Relaxed surfaces of MoTiVN3 (P-6)

Miller indices refer to the conventional cell with roughly a = 5.0 Å, c = 2.8 Å. A slab's termination, or an adsorbate's site, needn't be the most stable one. Unless it was free, the lattice is the bulk crystal's, which may come from another functional.

A (10-11) slab (10 Mo, 30 N, 10 Ti and 10 V atoms), relaxed in r2SCAN with the first 20 atoms held:
60
Lattice="5.027 0 0 0 10.2719 0 0 0 25.7472" pbc="T T F"
Ti 2.514 4.844 10.957
Ti 0 9.98 10.957
N 1.011 1.46 11.468
N 3.525 6.596 11.468
N 3.47 0.659 11.969
N 0.957 5.795 11.969
V 2.514 2.384 12.497
V 0 7.52 12.497
Mo 0 4.337 12.882
N 3.059 4.31 12.899
N 0.546 9.446 12.899
Mo 2.514 9.473 12.882
Ti 0 1.154 13.267
Ti 2.514 6.29 13.267
N 1.011 2.905 13.778
N 3.525 8.041 13.778
N 3.47 2.104 14.279
N 0.957 7.24 14.279
V 2.514 3.829 14.807
V 0 8.965 14.807
N 0.823 3.047 7.419
N 3.336 8.183 7.419
V 0.064 4.661 8.031
V 2.578 9.797 8.031
N 3.1 1.455 8.252
Mo 5.015 1.583 8.293
N 0.587 6.59 8.252
Mo 2.502 6.719 8.293
Ti 2.444 3.332 8.648
Ti 4.957 8.468 8.648
N 0.962 0.015 9.069
N 3.476 5.15 9.069
N 0.962 4.361 9.71
N 3.475 9.497 9.71
V 2.505 0.94 10.195
V 5.019 6.076 10.195
N 3.037 2.867 10.582
Mo 5.013 2.872 10.559
N 0.524 8.002 10.582
Mo 2.5 8.008 10.559
N 0.529 0.627 15.196
Mo 2.495 0.661 15.198
N 3.043 5.763 15.196
Mo 5.009 5.797 15.198
Ti 5.017 2.598 15.569
Ti 2.504 7.733 15.569
N 1.001 4.328 16.064
N 3.515 9.464 16.064
N 3.48 3.555 16.695
N 0.966 8.691 16.695
V 4.986 0.185 17.084
V 2.472 5.321 17.084
Mo 2.528 1.97 17.471
Mo 0.015 7.106 17.471
N 0.616 2.058 17.556
N 3.129 7.194 17.556
Ti 0.104 4.027 17.795
Ti 2.617 9.163 17.795
N 3.435 0.571 18.342
N 0.922 5.707 18.342

A (11-22) slab (18 Mo, 54 N, 18 Ti and 18 V atoms), relaxed in r2SCAN with the first 48 atoms held:
108
Lattice="8.7071 0 0 0 11.436 0 0 0 25.7017" pbc="T T F"
Mo 0 2.597 10.683
Ti 1.451 5.456 10.683
V 7.256 5.456 10.683
Mo 0 8.315 10.683
Ti 1.451 11.174 10.683
V 7.256 11.174 10.683
N 4.322 2.117 10.943
N 4.322 7.835 10.943
N 1.72 1.756 11.139
N 1.72 7.474 11.139
N 7.018 1.708 11.165
N 7.018 7.426 11.165
Mo 4.354 0.387 11.881
V 2.902 3.246 11.881
Ti 5.805 3.246 11.881
Mo 4.354 6.105 11.881
V 2.902 8.964 11.881
Ti 5.805 8.964 11.881
N 8.676 5.625 12.141
N 8.676 11.343 12.141
N 6.074 5.264 12.337
N 6.074 10.982 12.337
N 2.665 5.216 12.363
N 2.665 10.934 12.363
Ti 1.451 1.036 13.079
V 7.256 1.036 13.079
Mo 0 3.895 13.079
Ti 1.451 6.754 13.079
V 7.256 6.754 13.079
Mo 0 9.613 13.079
N 4.322 3.416 13.339
N 4.322 9.134 13.339
N 1.72 3.054 13.535
N 1.72 8.772 13.535
N 7.018 3.006 13.561
N 7.018 8.724 13.561
Mo 4.354 1.685 14.277
V 2.902 4.544 14.277
Ti 5.805 4.544 14.277
Mo 4.354 7.404 14.277
V 2.902 10.263 14.277
Ti 5.805 10.263 14.277
N 8.676 1.206 14.537
N 8.676 6.924 14.537
N 6.074 0.844 14.733
N 6.074 6.562 14.733
N 2.665 0.797 14.758
N 2.665 6.515 14.758
N 8.664 3.131 7.448
N 8.664 8.849 7.448
Mo 8.687 1.438 8.334
Ti 1.362 4.219 8.343
Mo 8.687 7.156 8.334
Ti 1.362 9.937 8.343
V 7.365 4.219 8.407
V 7.365 9.937 8.407
N 4.29 0.853 8.649
N 4.29 6.571 8.649
N 1.625 0.486 8.691
N 7.064 0.468 8.728
N 1.625 6.204 8.691
N 7.064 6.186 8.728
V 2.874 1.888 9.518
Ti 5.791 1.866 9.485
Mo 4.342 4.915 9.496
V 2.874 7.606 9.518
Ti 5.791 7.584 9.485
Mo 4.342 10.633 9.496
N 8.697 4.357 9.795
N 8.697 10.075 9.795
N 2.676 3.918 9.871
N 6.029 3.958 9.868
N 2.676 9.636 9.871
N 6.029 9.676 9.868
Ti 1.452 2.306 15.472
V 7.255 2.318 15.465
Mo 0.002 5.187 15.461
Ti 1.452 8.024 15.472
V 7.255 8.036 15.465
Mo 0.002 10.905 15.461
N 4.346 4.752 15.822
N 4.346 10.47 15.822
N 1.724 4.306 15.904
N 7.017 4.292 15.906
N 1.724 10.024 15.904
N 7.017 10.01 15.906
Mo 4.361 2.933 16.617
Mo 4.361 8.651 16.617
V 2.84 0.128 16.654
Ti 5.895 0.162 16.697
V 2.84 5.846 16.654
Ti 5.895 5.88 16.697
N 6.033 2.126 17.14
N 0.011 2.446 17.066
N 6.033 7.844 17.14
N 0.011 8.164 17.066
N 2.738 2.078 17.182
N 2.738 7.796 17.182
Ti 1.572 3.624 17.745
V 7.22 3.614 17.698
Ti 1.572 9.342 17.745
V 7.22 9.332 17.698
Mo 0.031 0.578 17.831
Mo 0.031 6.296 17.831
N 7.159 5.395 18.312
N 1.643 5.475 18.307
N 7.159 11.113 18.312
N 1.643 11.193 18.307

A (11-21) slab (12 Mo, 36 N, 12 Ti and 12 V atoms), relaxed in r2SCAN with the first 24 atoms held:
72
Lattice="7.4141 0 0 0 8.7071 0 0 0 24.8613" pbc="T T F"
Mo 6.008 0 11.045
Mo 2.301 4.354 11.045
N 1.931 0.031 11.446
N 5.638 4.385 11.446
N 1.653 2.634 11.748
N 5.36 6.987 11.748
N 5.323 1.689 11.788
N 1.616 6.042 11.788
V 3.303 1.451 11.969
Ti 7.01 2.902 11.969
V 7.01 5.805 11.969
Ti 3.303 7.256 11.969
Mo 0.597 0 12.893
Mo 4.304 4.354 12.893
N 3.934 0.031 13.294
N 0.227 4.385 13.294
N 7.326 1.689 13.636
N 3.655 2.634 13.596
N 3.618 6.042 13.636
N 7.362 6.987 13.596
V 5.305 1.451 13.816
Ti 1.598 2.902 13.816
V 1.598 5.805 13.816
Ti 5.305 7.256 13.816
Mo 5.735 4.34 7.519
Mo 2.028 8.694 7.519
N 5.491 0.048 7.783
N 1.783 4.402 7.783
N 1.276 1.647 8.045
N 5.042 2.653 8.028
N 4.983 6.001 8.045
N 1.335 7.007 8.028
Ti 2.934 2.908 8.318
Ti 6.641 7.262 8.318
V 6.644 1.423 8.391
V 2.937 5.776 8.391
Mo 3.996 0 9.028
Mo 0.289 4.353 9.028
N 7.336 0.008 9.631
N 3.629 4.361 9.631
N 3.32 1.664 9.924
N 7.084 2.66 9.906
N 7.027 6.017 9.924
N 3.377 7.013 9.906
V 1.283 1.448 10.102
Ti 4.998 2.895 10.115
V 4.99 5.801 10.102
Ti 1.291 7.248 10.115
Mo 2.635 0.002 14.776
Mo 6.342 4.356 14.776
N 5.914 0.03 15.173
N 2.207 4.384 15.173
N 1.921 1.733 15.442
N 5.663 2.597 15.434
N 5.628 6.087 15.442
N 1.955 6.95 15.434
V 7.32 1.417 15.678
Ti 3.606 2.946 15.678
V 3.613 5.77 15.678
Ti 7.313 7.3 15.678
Mo 0.792 4.345 16.582
Mo 4.499 8.698 16.582
N 0.743 0.009 17.014
N 4.45 4.362 17.014
V 1.867 1.465 17.324
V 5.574 5.818 17.324
N 3.872 1.674 17.384
N 0.212 2.643 17.373
Ti 5.599 2.805 17.374
N 0.165 6.028 17.384
N 3.919 6.996 17.373
Ti 1.892 7.158 17.374

A (11-20) slab (10 Mo, 30 N, 10 Ti and 10 V atoms, net moment 2.5 μB), relaxed in r2SCAN with the first 22 atoms held:
60
Lattice="5.4496 0 0 0 8.7071 0 0 0 25.7652" pbc="T T F"
N 0 6.987 10.82
N 2.725 6.987 10.82
N 0 1.689 10.875
N 2.725 1.689 10.875
V 1.362 1.451 12.377
V 4.087 1.451 12.377
Mo 0 4.354 12.377
Mo 2.725 4.354 12.377
Ti 1.362 7.256 12.377
Ti 4.087 7.256 12.377
N 0 0.031 12.923
N 2.725 0.031 12.923
N 0 2.634 13.334
N 2.725 2.634 13.334
N 0 6.042 13.388
N 2.725 6.042 13.388
Mo 0 0 14.891
Mo 2.725 0 14.891
Ti 1.362 2.902 14.891
Ti 4.087 2.902 14.891
V 1.362 5.805 14.891
V 4.087 5.805 14.891
Mo 2.748 4.323 7.306
Mo 5.427 4.323 7.306
V 4.087 1.466 7.539
Ti 1.362 7.229 7.501
Ti 4.087 7.223 7.492
V 1.362 1.448 7.564
N 0 0.005 7.7
N 2.725 0.005 7.7
N 2.726 2.678 8.345
N 5.448 2.678 8.345
N 2.726 5.991 8.367
N 5.449 5.991 8.367
Mo 2.731 8.7 9.801
Mo 5.444 8.7 9.801
Ti 1.362 2.922 9.895
Ti 4.087 2.921 9.896
V 1.362 5.799 9.887
V 4.087 5.797 9.888
N 0 4.393 10.429
N 2.724 4.393 10.429
N 0 4.388 15.433
N 2.725 4.388 15.433
N 0 6.988 15.843
N 2.725 6.988 15.843
N 0 1.686 15.89
N 2.725 1.686 15.89
Mo 0.001 4.308 17.448
Mo 2.723 4.308 17.448
V 1.362 1.433 17.457
V 4.087 1.433 17.456
Ti 1.362 7.249 17.49
Ti 4.087 7.249 17.489
N 0 0.031 17.898
N 2.725 0.031 17.898
N 0 2.629 18.304
N 2.725 2.629 18.304
N 0 5.922 18.303
N 2.725 5.922 18.303
